Relaxed structures from a DFT study of B at the Σ13 (31-40)[0001] symmetric tilt grain boundary in hcp Ru

They can include metastable forms and reference structures, such as a clean host or a free molecule. Learned potentials proposed many of the starting structures, and made any amorphous part.

A periodic cell (1 B and 144 Ru atoms), relaxed in r2SCAN with the first 24 atoms held:
145
Lattice="8.5247 0 0 4.2623 9.7498 0 0 0 23.9904" pbc="T T T"
Ru 3.197 2.252 0.565
Ru 7.459 2.252 0.565
Ru 5.328 8.077 0.669
Ru 9.591 8.077 0.669
Ru 7.459 9.561 0.87
Ru 11.722 9.561 0.87
Ru 5.328 5.434 0.982
Ru 9.591 5.434 0.982
Ru 3.197 6.902 1.822
Ru 7.459 6.902 1.822
Ru 5.328 2.799 1.96
Ru 9.591 2.799 1.96
Ru 5.328 7.674 22.031
Ru 9.591 7.674 22.031
Ru 3.197 2.027 22.169
Ru 7.459 2.027 22.169
Ru 1.066 0.559 23.008
Ru 5.328 0.559 23.008
Ru 3.197 4.686 23.12
Ru 7.459 4.686 23.12
Ru 5.328 3.202 23.321
Ru 9.591 3.202 23.321
Ru 3.197 7.127 23.426
Ru 7.459 7.127 23.426
Ru 3.197 4.312 2.21
Ru 7.46 4.311 2.213
Ru 1.064 0.189 2.474
Ru 5.331 0.189 2.474
Ru 3.198 1.636 3.029
Ru 7.46 1.628 3.033
Ru 5.329 7.279 3.229
Ru 9.591 7.278 3.228
Ru 7.46 8.79 3.561
Ru 11.722 8.787 3.575
Ru 5.327 4.678 3.739
Ru 9.593 4.679 3.739
Ru 3.197 6.146 4.316
Ru 7.46 6.139 4.303
Ru 1.061 2.045 4.516
Ru 5.334 2.045 4.516
Ru 3.198 3.549 4.852
Ru 7.46 3.546 4.859
Ru 5.329 9.179 5.064
Ru 9.592 9.179 5.065
Ru 3.198 0.924 5.558
Ru 7.46 0.907 5.607
Ru 5.331 6.541 5.806
Ru 9.589 6.541 5.806
Ru 11.723 8.042 6.168
Ru 7.46 8.052 6.153
Ru 5.325 3.928 6.368
Ru 9.597 3.928 6.367
Ru 3.198 5.421 6.911
Ru 7.46 5.383 6.884
Ru 1.056 1.299 7.106
Ru 5.34 1.299 7.105
Ru 3.198 2.796 7.452
Ru 7.461 2.799 7.457
Ru 5.302 8.444 7.655
Ru 9.618 8.444 7.655
Ru 3.198 0.2 8.097
Ru 7.461 0.165 8.255
Ru 5.326 5.8 8.41
Ru 9.595 5.8 8.41
Ru 7.461 7.273 8.679
Ru 3.199 7.313 8.788
Ru 5.327 3.199 8.95
Ru 9.594 3.2 8.951
Ru 3.199 4.627 9.496
Ru 7.461 4.633 9.473
Ru 1.095 0.497 9.798
Ru 5.303 0.498 9.796
B 7.473 9.044 9.903
Ru 3.199 2.038 10.044
Ru 7.462 2.02 10.036
Ru 5.371 7.71 10.191
Ru 9.552 7.71 10.191
Ru 5.313 5.007 11.116
Ru 9.608 5.007 11.114
Ru 11.723 9.158 11.056
Ru 7.46 6.411 11.324
Ru 3.197 6.51 11.324
Ru 5.335 2.587 11.425
Ru 9.588 2.588 11.426
Ru 7.455 8.92 11.882
Ru 5.334 7.408 12.579
Ru 9.587 7.41 12.578
Ru 3.198 1.724 12.706
Ru 7.46 1.697 12.682
Ru 1.037 0.222 12.965
Ru 5.357 0.221 12.966
Ru 7.46 4.329 13.026
Ru 3.197 4.363 13.031
Ru 5.335 2.869 13.83
Ru 9.585 2.869 13.831
Ru 3.197 6.965 13.975
Ru 7.46 6.963 13.961
Ru 5.332 5.447 14.26
Ru 9.587 5.448 14.26
Ru 7.46 9.616 14.524
Ru 11.722 9.575 14.516
Ru 5.338 8.127 15.036
Ru 9.583 8.127 15.036
Ru 3.197 2.471 15.256
Ru 7.46 2.469 15.254
Ru 1.063 0.968 15.6
Ru 5.332 0.969 15.599
Ru 3.197 5.078 15.765
Ru 7.46 5.066 15.782
Ru 5.326 3.599 16.338
Ru 9.593 3.599 16.338
Ru 7.46 7.708 16.534
Ru 11.722 7.708 16.533
Ru 5.33 6.202 16.873
Ru 9.589 6.202 16.873
Ru 3.197 0.572 17.116
Ru 7.459 0.563 17.095
Ru 5.331 8.832 17.629
Ru 9.589 8.831 17.629
Ru 3.197 3.198 17.832
Ru 7.46 3.2 17.829
Ru 1.064 1.694 18.196
Ru 5.331 1.694 18.197
Ru 3.197 5.812 18.383
Ru 7.46 5.814 18.384
Ru 5.329 4.327 18.925
Ru 9.592 4.327 18.925
Ru 7.46 8.437 19.14
Ru 11.722 8.438 19.14
Ru 5.328 6.937 19.471
Ru 9.591 6.937 19.47
Ru 3.198 1.287 19.685
Ru 7.46 1.284 19.683
Ru 5.329 9.566 20.256
Ru 9.591 9.566 20.256
Ru 3.198 3.928 20.425
Ru 7.46 3.927 20.424
Ru 1.066 2.421 20.763
Ru 5.329 2.421 20.763
Ru 3.197 6.516 20.956
Ru 7.46 6.516 20.957
Ru 5.328 5.072 21.519
Ru 9.59 5.072 21.518
Ru 7.46 9.19 21.783
Ru 11.722 9.19 21.78

A periodic cell (1 B and 143 Ru atoms), relaxed in r2SCAN with the first 24 atoms held:
144
Lattice="8.5247 0 0 4.2623 9.7498 0 0 0 23.9904" pbc="T T T"
Ru 3.197 2.252 0.565
Ru 7.459 2.252 0.565
Ru 5.328 8.077 0.669
Ru 9.591 8.077 0.669
Ru 7.459 9.561 0.87
Ru 11.722 9.561 0.87
Ru 5.328 5.434 0.982
Ru 9.591 5.434 0.982
Ru 3.197 6.902 1.822
Ru 7.459 6.902 1.822
Ru 5.328 2.799 1.96
Ru 9.591 2.799 1.96
Ru 5.328 7.674 22.031
Ru 9.591 7.674 22.031
Ru 3.197 2.027 22.169
Ru 7.459 2.027 22.169
Ru 1.066 0.559 23.008
Ru 5.328 0.559 23.008
Ru 3.197 4.686 23.12
Ru 7.459 4.686 23.12
Ru 5.328 3.202 23.321
Ru 9.591 3.202 23.321
Ru 3.197 7.127 23.426
Ru 7.459 7.127 23.426
Ru 3.196 4.308 2.232
Ru 7.46 4.309 2.233
Ru 1.066 0.183 2.494
Ru 5.329 0.182 2.492
Ru 3.196 1.627 3.049
Ru 7.462 1.628 3.049
Ru 5.328 7.27 3.246
Ru 9.591 7.27 3.248
Ru 7.461 8.779 3.591
Ru 11.722 8.78 3.591
Ru 5.329 4.665 3.761
Ru 9.592 4.666 3.767
Ru 3.196 6.132 4.336
Ru 7.462 6.132 4.336
Ru 5.329 2.028 4.547
Ru 1.067 2.026 4.554
Ru 3.194 3.532 4.888
Ru 7.464 3.532 4.887
Ru 5.33 9.167 5.094
Ru 9.592 9.168 5.093
Ru 3.194 0.896 5.647
Ru 7.464 0.896 5.646
Ru 5.329 6.531 5.84
Ru 9.592 6.521 5.848
Ru 7.46 8.037 6.196
Ru 11.724 8.037 6.196
Ru 5.33 3.916 6.39
Ru 9.592 3.905 6.436
Ru 3.197 5.389 6.943
Ru 7.461 5.39 6.944
Ru 1.067 1.278 7.177
Ru 5.33 1.282 7.16
Ru 3.192 2.784 7.492
Ru 7.467 2.784 7.493
Ru 5.33 8.433 7.699
Ru 9.592 8.441 7.694
Ru 3.189 0.153 8.283
Ru 7.471 0.153 8.283
Ru 5.33 5.77 8.445
Ru 9.592 5.751 8.456
Ru 3.195 7.286 8.777
Ru 7.465 7.286 8.777
Ru 5.33 3.191 8.966
Ru 9.592 3.166 9.077
Ru 3.185 4.626 9.559
Ru 7.475 4.626 9.559
Ru 5.33 0.519 9.805
Ru 1.068 0.49 9.873
Ru 3.179 2.034 10.105
Ru 7.481 2.034 10.104
Ru 5.33 7.655 10.179
Ru 9.592 7.654 10.174
Ru 7.5 9.111 11.072
Ru 11.683 9.111 11.072
Ru 5.331 5.048 11.185
Ru 9.592 4.771 11.339
Ru 3.154 6.487 11.336
Ru 7.504 6.487 11.336
B 1.063 2.153 11.382
Ru 5.33 2.609 11.406
Ru 5.33 7.484 12.544
Ru 9.592 7.532 12.542
Ru 3.199 1.714 12.596
Ru 7.462 1.716 12.596
Ru 1.067 0.213 12.807
Ru 5.33 0.246 12.859
Ru 3.242 4.38 13.009
Ru 7.417 4.381 13.009
Ru 9.592 2.938 13.514
Ru 5.329 2.88 13.796
Ru 3.192 6.993 13.945
Ru 7.467 6.993 13.945
Ru 5.329 5.479 14.227
Ru 9.591 5.458 14.172
Ru 7.45 9.594 14.451
Ru 11.732 9.595 14.452
Ru 5.329 8.144 15.01
Ru 9.592 8.153 15.027
Ru 3.174 2.498 15.16
Ru 7.484 2.498 15.16
Ru 1.066 0.993 15.497
Ru 5.329 0.999 15.541
Ru 3.19 5.092 15.72
Ru 7.468 5.093 15.721
Ru 9.591 3.612 16.233
Ru 5.329 3.614 16.288
Ru 7.46 7.73 16.507
Ru 11.722 7.73 16.507
Ru 5.328 6.219 16.843
Ru 9.591 6.222 16.843
Ru 3.188 0.595 17.037
Ru 7.468 0.595 17.037
Ru 5.328 8.858 17.59
Ru 9.591 8.853 17.6
Ru 3.192 3.213 17.777
Ru 7.465 3.213 17.776
Ru 1.066 1.712 18.138
Ru 5.328 1.709 18.149
Ru 3.198 5.824 18.356
Ru 7.46 5.824 18.356
Ru 5.329 4.335 18.895
Ru 9.591 4.332 18.878
Ru 7.459 8.451 19.114
Ru 11.723 8.452 19.114
Ru 9.591 6.949 19.445
Ru 5.328 6.953 19.448
Ru 3.195 1.299 19.648
Ru 7.462 1.299 19.648
Ru 5.329 9.573 20.237
Ru 9.591 9.573 20.24
Ru 3.196 3.928 20.394
Ru 7.462 3.928 20.394
Ru 1.066 2.428 20.738
Ru 5.328 2.427 20.742
Ru 3.196 6.526 20.937
Ru 7.462 6.527 20.937
Ru 5.328 5.071 21.497
Ru 9.591 5.07 21.495
Ru 7.46 9.192 21.768
Ru 11.722 9.192 21.768

A periodic cell (1 B and 144 Ru atoms), relaxed in r2SCAN with the first 24 atoms held:
145
Lattice="8.5247 0 0 4.2623 9.7498 0 0 0 23.9904" pbc="T T T"
Ru 3.197 2.252 0.565
Ru 7.459 2.252 0.565
Ru 5.328 8.077 0.669
Ru 9.591 8.077 0.669
Ru 7.459 9.561 0.87
Ru 11.722 9.561 0.87
Ru 5.328 5.434 0.982
Ru 9.591 5.434 0.982
Ru 3.197 6.902 1.822
Ru 7.459 6.902 1.822
Ru 5.328 2.799 1.96
Ru 9.591 2.799 1.96
Ru 5.328 7.674 22.031
Ru 9.591 7.674 22.031
Ru 3.197 2.027 22.169
Ru 7.459 2.027 22.169
Ru 1.066 0.559 23.008
Ru 5.328 0.559 23.008
Ru 3.197 4.686 23.12
Ru 7.459 4.686 23.12
Ru 5.328 3.202 23.321
Ru 9.591 3.202 23.321
Ru 3.197 7.127 23.426
Ru 7.459 7.127 23.426
Ru 3.198 4.313 2.211
Ru 7.46 4.312 2.213
Ru 1.067 0.191 2.472
Ru 5.33 0.19 2.475
Ru 3.2 1.632 3.03
Ru 7.46 1.631 3.03
Ru 5.329 7.282 3.229
Ru 9.591 7.283 3.229
Ru 7.461 8.791 3.569
Ru 11.724 8.791 3.571
Ru 5.33 4.682 3.738
Ru 9.592 4.681 3.737
Ru 3.198 6.145 4.309
Ru 7.462 6.146 4.307
Ru 1.069 2.045 4.512
Ru 5.331 2.043 4.518
Ru 3.199 3.549 4.849
Ru 7.461 3.549 4.85
Ru 5.331 9.182 5.066
Ru 9.593 9.181 5.069
Ru 3.201 0.916 5.601
Ru 7.46 0.916 5.605
Ru 5.328 6.538 5.798
Ru 9.593 6.544 5.804
Ru 7.462 8.05 6.162
Ru 11.725 8.049 6.166
Ru 5.332 3.935 6.361
Ru 9.595 3.935 6.358
Ru 3.198 5.416 6.901
Ru 7.457 5.416 6.898
Ru 1.07 1.31 7.102
Ru 5.335 1.309 7.111
Ru 3.205 2.812 7.445
Ru 7.465 2.813 7.455
Ru 9.595 8.447 7.662
Ru 5.326 8.458 7.654
Ru 3.234 0.171 8.194
Ru 7.446 0.177 8.191
Ru 5.327 5.811 8.4
Ru 9.591 5.809 8.397
Ru 7.451 7.315 8.734
Ru 11.719 7.327 8.77
Ru 5.326 3.229 8.944
Ru 9.592 3.224 8.937
Ru 3.195 4.659 9.494
Ru 7.461 4.665 9.489
Ru 1.122 0.507 9.607
Ru 5.324 0.523 9.744
Ru 3.236 2.053 10.006
Ru 7.447 2.077 10.016
Ru 5.342 7.678 10.162
Ru 9.527 7.67 10.157
Ru 11.651 9.048 11.012
Ru 7.475 9.159 10.984
Ru 5.324 5.032 11.126
Ru 9.567 5.06 11.137
Ru 3.193 6.489 11.316
Ru 7.446 6.524 11.338
B 8.665 0.846 11.353
Ru 1.198 2.637 11.432
Ru 5.327 2.611 11.428
Ru 5.324 7.475 12.565
Ru 9.6 7.48 12.554
Ru 3.24 1.665 12.692
Ru 7.391 1.698 12.74
Ru 5.311 0.157 12.918
Ru 1.094 0.122 13.035
Ru 3.183 4.319 13.013
Ru 7.449 4.339 13.032
Ru 5.29 2.878 13.836
Ru 9.593 2.867 13.835
Ru 3.197 6.96 13.965
Ru 7.46 6.961 13.968
Ru 5.326 5.449 14.242
Ru 9.589 5.447 14.234
Ru 7.479 9.557 14.53
Ru 11.707 9.56 14.537
Ru 5.322 8.107 15.07
Ru 9.589 8.109 15.05
Ru 7.457 2.48 15.247
Ru 3.194 2.469 15.257
Ru 1.066 0.966 15.594
Ru 5.328 0.97 15.596
Ru 3.192 5.071 15.758
Ru 7.457 5.073 15.758
Ru 5.326 3.6 16.337
Ru 9.588 3.597 16.335
Ru 7.46 7.7 16.544
Ru 11.718 7.699 16.545
Ru 5.326 6.192 16.88
Ru 9.588 6.195 16.874
Ru 3.195 0.566 17.096
Ru 7.458 0.568 17.093
Ru 5.327 8.828 17.631
Ru 9.589 8.83 17.628
Ru 3.194 3.196 17.832
Ru 7.457 3.198 17.833
Ru 1.064 1.692 18.195
Ru 5.328 1.691 18.189
Ru 3.195 5.803 18.385
Ru 7.459 5.805 18.386
Ru 5.327 4.324 18.928
Ru 9.589 4.323 18.928
Ru 7.459 8.435 19.141
Ru 11.722 8.435 19.14
Ru 5.327 6.932 19.471
Ru 9.59 6.933 19.469
Ru 3.197 1.283 19.682
Ru 7.457 1.283 19.682
Ru 5.328 9.566 20.257
Ru 9.591 9.564 20.256
Ru 3.197 3.925 20.425
Ru 7.459 3.924 20.424
Ru 1.065 2.418 20.763
Ru 5.328 2.418 20.764
Ru 3.196 6.516 20.956
Ru 7.459 6.515 20.957
Ru 5.327 5.072 21.518
Ru 9.59 5.072 21.518
Ru 7.46 9.19 21.782
Ru 11.722 9.19 21.782

A periodic cell (1 B and 144 Ru atoms), relaxed in r2SCAN with the first 24 atoms held:
145
Lattice="8.5247 0 0 4.2623 9.7498 0 0 0 23.9904" pbc="T T T"
Ru 3.197 2.252 0.565
Ru 7.459 2.252 0.565
Ru 5.328 8.077 0.669
Ru 9.591 8.077 0.669
Ru 7.459 9.561 0.87
Ru 11.722 9.561 0.87
Ru 5.328 5.434 0.982
Ru 9.591 5.434 0.982
Ru 3.197 6.902 1.822
Ru 7.459 6.902 1.822
Ru 5.328 2.799 1.96
Ru 9.591 2.799 1.96
Ru 5.328 7.674 22.031
Ru 9.591 7.674 22.031
Ru 3.197 2.027 22.169
Ru 7.459 2.027 22.169
Ru 1.066 0.559 23.008
Ru 5.328 0.559 23.008
Ru 3.197 4.686 23.12
Ru 7.459 4.686 23.12
Ru 5.328 3.202 23.321
Ru 9.591 3.202 23.321
Ru 3.197 7.127 23.426
Ru 7.459 7.127 23.426
Ru 3.197 4.316 2.208
Ru 7.46 4.316 2.208
Ru 1.066 0.199 2.472
Ru 5.329 0.198 2.472
Ru 3.197 1.642 3.034
Ru 7.461 1.643 3.034
Ru 5.328 7.299 3.222
Ru 9.591 7.299 3.224
Ru 7.46 8.804 3.565
Ru 11.722 8.804 3.565
Ru 5.329 4.696 3.728
Ru 9.592 4.695 3.732
Ru 3.196 6.168 4.304
Ru 7.462 6.167 4.304
Ru 1.066 2.065 4.519
Ru 5.329 2.062 4.517
Ru 3.198 3.567 4.848
Ru 7.46 3.567 4.848
Ru 5.33 9.205 5.062
Ru 9.592 9.206 5.064
Ru 3.196 0.94 5.605
Ru 7.461 0.94 5.605
Ru 5.329 6.578 5.785
Ru 9.591 6.575 5.797
Ru 7.462 8.082 6.162
Ru 11.721 8.082 6.162
Ru 5.33 3.965 6.353
Ru 9.592 3.959 6.362
Ru 3.19 5.448 6.88
Ru 7.468 5.448 6.88
Ru 1.067 1.338 7.118
Ru 5.33 1.33 7.109
Ru 3.2 2.837 7.45
Ru 7.46 2.837 7.45
Ru 5.329 8.494 7.656
Ru 9.592 8.489 7.663
Ru 3.197 0.213 8.232
Ru 7.462 0.213 8.233
Ru 5.33 5.875 8.315
Ru 9.592 5.856 8.382
Ru 7.462 7.356 8.735
Ru 11.723 7.356 8.735
Ru 9.592 3.248 8.945
Ru 5.329 3.261 8.93
Ru 3.182 4.718 9.456
Ru 7.479 4.717 9.454
Ru 5.33 0.58 9.736
Ru 1.068 0.593 9.753
Ru 3.197 2.101 10.027
Ru 7.464 2.101 10.027
Ru 5.331 7.739 10.159
Ru 9.593 7.739 10.163
Ru 5.333 5.113 10.855
Ru 7.464 9.218 10.962
Ru 11.722 9.217 10.963
Ru 9.592 5.085 11.097
Ru 3.17 6.583 11.304
Ru 7.489 6.583 11.304
Ru 5.331 2.591 11.418
Ru 9.593 2.626 11.442
Ru 5.329 7.438 12.563
Ru 9.591 7.486 12.573
Ru 3.181 1.621 12.662
Ru 7.478 1.621 12.661
B 5.323 4.399 12.671
Ru 5.33 0.18 12.838
Ru 1.068 0.125 12.855
Ru 3.147 4.281 12.908
Ru 7.502 4.28 12.911
Ru 9.59 2.795 13.832
Ru 5.33 2.723 13.878
Ru 3.183 6.916 13.968
Ru 7.477 6.916 13.968
Ru 9.591 5.399 14.236
Ru 5.33 5.456 14.378
Ru 7.462 9.517 14.498
Ru 11.721 9.517 14.498
Ru 5.329 8.07 15.041
Ru 9.592 8.068 15.05
Ru 3.194 2.415 15.257
Ru 7.464 2.415 15.257
Ru 1.066 0.915 15.595
Ru 5.328 0.878 15.637
Ru 3.182 5.04 15.787
Ru 7.475 5.04 15.788
Ru 5.329 3.569 16.341
Ru 9.591 3.562 16.329
Ru 7.46 7.669 16.543
Ru 11.723 7.669 16.542
Ru 5.328 6.174 16.929
Ru 9.591 6.167 16.88
Ru 3.19 0.529 17.096
Ru 7.467 0.529 17.096
Ru 5.329 8.806 17.633
Ru 9.591 8.804 17.634
Ru 3.198 3.167 17.828
Ru 7.46 3.167 17.828
Ru 1.066 1.663 18.186
Ru 5.329 1.655 18.191
Ru 3.191 5.776 18.39
Ru 7.467 5.776 18.39
Ru 5.329 4.3 18.93
Ru 9.591 4.296 18.924
Ru 7.461 8.414 19.143
Ru 11.722 8.413 19.143
Ru 5.329 6.907 19.477
Ru 9.591 6.905 19.475
Ru 3.197 1.262 19.683
Ru 7.46 1.261 19.683
Ru 5.329 9.549 20.253
Ru 9.591 9.548 20.255
Ru 3.199 3.912 20.424
Ru 7.46 3.912 20.424
Ru 1.066 2.4 20.763
Ru 5.328 2.399 20.766
Ru 3.197 6.503 20.964
Ru 7.46 6.503 20.964
Ru 5.329 5.064 21.521
Ru 9.591 5.063 21.517
Ru 7.459 9.186 21.78
Ru 11.722 9.186 21.78

A periodic cell (1 B and 143 Ru atoms), relaxed in r2SCAN with the first 24 atoms held:
144
Lattice="8.5247 0 0 4.2623 9.7498 0 0 0 23.9904" pbc="T T T"
Ru 3.197 2.252 0.565
Ru 7.459 2.252 0.565
Ru 5.328 8.077 0.669
Ru 9.591 8.077 0.669
Ru 7.459 9.561 0.87
Ru 11.722 9.561 0.87
Ru 5.328 5.434 0.982
Ru 9.591 5.434 0.982
Ru 3.197 6.902 1.822
Ru 7.459 6.902 1.822
Ru 5.328 2.799 1.96
Ru 9.591 2.799 1.96
Ru 5.328 7.674 22.031
Ru 9.591 7.674 22.031
Ru 3.197 2.027 22.169
Ru 7.459 2.027 22.169
Ru 1.066 0.559 23.008
Ru 5.328 0.559 23.008
Ru 3.197 4.686 23.12
Ru 7.459 4.686 23.12
Ru 5.328 3.202 23.321
Ru 9.591 3.202 23.321
Ru 3.197 7.127 23.426
Ru 7.459 7.127 23.426
Ru 3.196 4.31 2.224
Ru 7.459 4.31 2.224
Ru 1.065 0.185 2.494
Ru 5.327 0.184 2.499
Ru 3.197 1.632 3.049
Ru 7.457 1.632 3.05
Ru 5.327 7.276 3.244
Ru 9.588 7.277 3.247
Ru 7.46 8.784 3.592
Ru 11.719 8.784 3.596
Ru 5.327 4.671 3.755
Ru 9.589 4.676 3.753
Ru 3.194 6.14 4.331
Ru 7.457 6.141 4.331
Ru 1.065 2.038 4.546
Ru 5.327 2.033 4.548
Ru 3.192 3.543 4.878
Ru 7.463 3.542 4.877
Ru 5.328 9.176 5.092
Ru 9.588 9.168 5.116
Ru 3.198 0.9 5.637
Ru 7.457 0.9 5.639
Ru 5.323 6.541 5.836
Ru 9.587 6.543 5.839
Ru 7.462 8.046 6.201
Ru 11.71 8.045 6.196
Ru 5.326 3.936 6.387
Ru 9.59 3.957 6.417
Ru 3.188 5.421 6.93
Ru 7.459 5.417 6.931
Ru 1.066 1.279 7.145
Ru 5.331 1.27 7.159
Ru 3.204 2.79 7.472
Ru 7.454 2.792 7.47
Ru 5.31 8.441 7.692
Ru 9.591 8.422 7.779
Ru 7.457 0.147 8.274
Ru 3.197 0.154 8.274
Ru 5.305 5.785 8.426
Ru 9.589 5.774 8.453
Ru 7.457 7.298 8.792
Ru 11.706 7.298 8.848
Ru 5.333 3.181 8.96
Ru 9.592 3.178 8.957
Ru 3.211 4.632 9.512
Ru 7.448 4.633 9.507
Ru 1.066 0.551 9.809
Ru 5.349 0.403 9.854
Ru 3.213 2.026 10.041
Ru 7.453 2.03 10.049
B 9.093 7.951 10.116
Ru 5.328 7.699 10.17
Ru 9.61 5.073 11.067
Ru 7.429 9.169 11.069
Ru 5.345 5.046 11.164
Ru 11.793 9.146 11.164
Ru 3.258 6.517 11.282
Ru 7.444 6.526 11.271
Ru 5.324 2.599 11.425
Ru 9.604 2.654 11.429
Ru 9.6 7.553 12.261
Ru 5.354 7.513 12.543
Ru 3.202 1.704 12.664
Ru 7.471 1.719 12.663
Ru 1.069 0.242 12.849
Ru 5.339 0.222 12.857
Ru 3.212 4.336 12.976
Ru 7.47 4.349 12.972
Ru 5.339 2.879 13.808
Ru 9.598 2.877 13.815
Ru 3.197 6.996 13.877
Ru 7.484 6.991 13.891
Ru 9.605 5.5 14.11
Ru 5.342 5.479 14.186
Ru 7.469 9.579 14.446
Ru 11.729 9.585 14.434
Ru 9.603 8.121 14.942
Ru 5.333 8.123 15.007
Ru 3.204 2.48 15.222
Ru 7.468 2.481 15.224
Ru 5.337 0.968 15.547
Ru 1.073 0.971 15.558
Ru 3.195 5.1 15.692
Ru 7.48 5.098 15.695
Ru 5.336 3.622 16.3
Ru 9.599 3.621 16.297
Ru 7.473 7.713 16.488
Ru 11.724 7.713 16.487
Ru 5.335 6.216 16.831
Ru 9.599 6.219 16.822
Ru 3.205 0.572 17.052
Ru 7.462 0.573 17.053
Ru 5.335 8.838 17.596
Ru 9.597 8.834 17.575
Ru 3.204 3.208 17.799
Ru 7.465 3.208 17.799
Ru 1.071 1.701 18.155
Ru 5.334 1.698 18.157
Ru 3.201 5.817 18.345
Ru 7.466 5.817 18.346
Ru 5.333 4.33 18.904
Ru 9.596 4.33 18.901
Ru 7.466 8.44 19.107
Ru 11.724 8.44 19.106
Ru 5.332 6.941 19.443
Ru 9.594 6.939 19.436
Ru 3.2 1.29 19.654
Ru 7.463 1.29 19.654
Ru 5.332 9.565 20.235
Ru 9.594 9.566 20.232
Ru 3.2 3.926 20.406
Ru 7.463 3.926 20.407
Ru 1.068 2.422 20.747
Ru 5.33 2.422 20.745
Ru 3.198 6.524 20.936
Ru 7.463 6.524 20.936
Ru 5.33 5.073 21.502
Ru 9.593 5.072 21.5
Ru 7.462 9.19 21.766
Ru 11.723 9.189 21.765

A periodic cell (1 B and 144 Ru atoms), relaxed in r2SCAN with the first 24 atoms held:
145
Lattice="8.5247 0 0 4.2623 9.7498 0 0 0 23.9904" pbc="T T T"
Ru 3.197 2.252 0.565
Ru 7.459 2.252 0.565
Ru 5.328 8.077 0.669
Ru 9.591 8.077 0.669
Ru 7.459 9.561 0.87
Ru 11.722 9.561 0.87
Ru 5.328 5.434 0.982
Ru 9.591 5.434 0.982
Ru 3.197 6.902 1.822
Ru 7.459 6.902 1.822
Ru 5.328 2.799 1.96
Ru 9.591 2.799 1.96
Ru 5.328 7.674 22.031
Ru 9.591 7.674 22.031
Ru 3.197 2.027 22.169
Ru 7.459 2.027 22.169
Ru 1.066 0.559 23.008
Ru 5.328 0.559 23.008
Ru 3.197 4.686 23.12
Ru 7.459 4.686 23.12
Ru 5.328 3.202 23.321
Ru 9.591 3.202 23.321
Ru 3.197 7.127 23.426
Ru 7.459 7.127 23.426
Ru 3.197 4.316 2.21
Ru 7.46 4.316 2.21
Ru 1.067 0.199 2.475
Ru 5.328 0.199 2.474
Ru 3.198 1.646 3.036
Ru 7.46 1.646 3.034
Ru 5.328 7.299 3.231
Ru 9.591 7.298 3.23
Ru 7.46 8.804 3.57
Ru 11.722 8.804 3.567
Ru 5.329 4.697 3.735
Ru 9.592 4.697 3.736
Ru 3.198 6.166 4.314
Ru 7.46 6.167 4.316
Ru 1.068 2.069 4.518
Ru 5.327 2.069 4.517
Ru 7.46 3.572 4.847
Ru 3.198 3.571 4.854
Ru 5.33 9.206 5.067
Ru 9.591 9.206 5.067
Ru 3.197 0.942 5.609
Ru 7.46 0.949 5.599
Ru 5.328 6.575 5.809
Ru 9.592 6.575 5.809
Ru 7.461 8.079 6.169
Ru 11.723 8.079 6.163
Ru 5.33 3.967 6.364
Ru 9.592 3.967 6.364
Ru 3.198 5.454 6.908
Ru 7.46 5.456 6.909
Ru 1.075 1.347 7.111
Ru 5.322 1.347 7.111
Ru 7.461 2.844 7.447
Ru 3.199 2.847 7.456
Ru 5.328 8.489 7.661
Ru 9.593 8.489 7.66
Ru 3.198 0.211 8.228
Ru 7.461 0.235 8.165
Ru 5.325 5.861 8.409
Ru 9.596 5.86 8.409
Ru 7.461 7.357 8.755
Ru 11.723 7.371 8.755
Ru 5.327 3.263 8.941
Ru 9.594 3.263 8.942
Ru 3.199 4.713 9.498
Ru 7.461 4.708 9.496
Ru 1.076 0.594 9.724
Ru 5.321 0.595 9.725
Ru 3.2 2.105 10.031
Ru 7.461 2.106 10
Ru 5.342 7.744 10.175
Ru 9.581 7.745 10.175
Ru 11.724 9.3 10.821
Ru 7.461 9.2 10.99
Ru 5.315 5.076 11.104
Ru 9.607 5.076 11.104
Ru 7.46 6.537 11.314
Ru 3.198 6.6 11.328
Ru 5.329 2.634 11.429
Ru 9.597 2.633 11.429
Ru 5.377 7.418 12.588
Ru 9.542 7.419 12.588
Ru 3.199 1.626 12.652
Ru 7.461 1.683 12.652
B 11.727 8.558 12.694
Ru 1.011 0.144 12.833
Ru 5.388 0.144 12.832
Ru 3.196 4.287 12.985
Ru 7.458 4.272 12.985
Ru 5.329 2.803 13.821
Ru 9.591 2.803 13.821
Ru 3.198 6.877 13.992
Ru 7.46 6.887 13.983
Ru 5.327 5.38 14.25
Ru 9.593 5.38 14.25
Ru 7.46 9.515 14.468
Ru 11.722 9.548 14.552
Ru 5.345 8.072 15.048
Ru 9.575 8.072 15.048
Ru 3.198 2.421 15.23
Ru 7.46 2.416 15.243
Ru 1.069 0.917 15.587
Ru 5.325 0.917 15.587
Ru 3.197 5.002 15.798
Ru 7.46 5.025 15.77
Ru 5.333 3.552 16.325
Ru 9.587 3.553 16.325
Ru 7.46 7.666 16.536
Ru 11.722 7.672 16.536
Ru 5.324 6.161 16.874
Ru 9.595 6.161 16.874
Ru 3.197 0.525 17.079
Ru 7.46 0.542 17.129
Ru 5.326 8.799 17.631
Ru 9.593 8.8 17.632
Ru 3.197 3.166 17.817
Ru 7.46 3.165 17.826
Ru 1.071 1.662 18.186
Ru 5.323 1.662 18.186
Ru 3.198 5.778 18.384
Ru 7.46 5.781 18.379
Ru 5.331 4.299 18.919
Ru 9.59 4.299 18.919
Ru 7.46 8.412 19.136
Ru 11.722 8.412 19.143
Ru 5.328 6.908 19.469
Ru 9.591 6.909 19.47
Ru 3.197 1.258 19.677
Ru 7.46 1.262 19.681
Ru 5.33 9.547 20.251
Ru 9.59 9.547 20.252
Ru 3.198 3.91 20.418
Ru 7.46 3.911 20.42
Ru 1.067 2.399 20.761
Ru 5.327 2.4 20.761
Ru 3.197 6.499 20.962
Ru 7.459 6.501 20.959
Ru 5.328 5.061 21.513
Ru 9.591 5.061 21.514
Ru 7.46 9.187 21.778
Ru 11.722 9.187 21.78
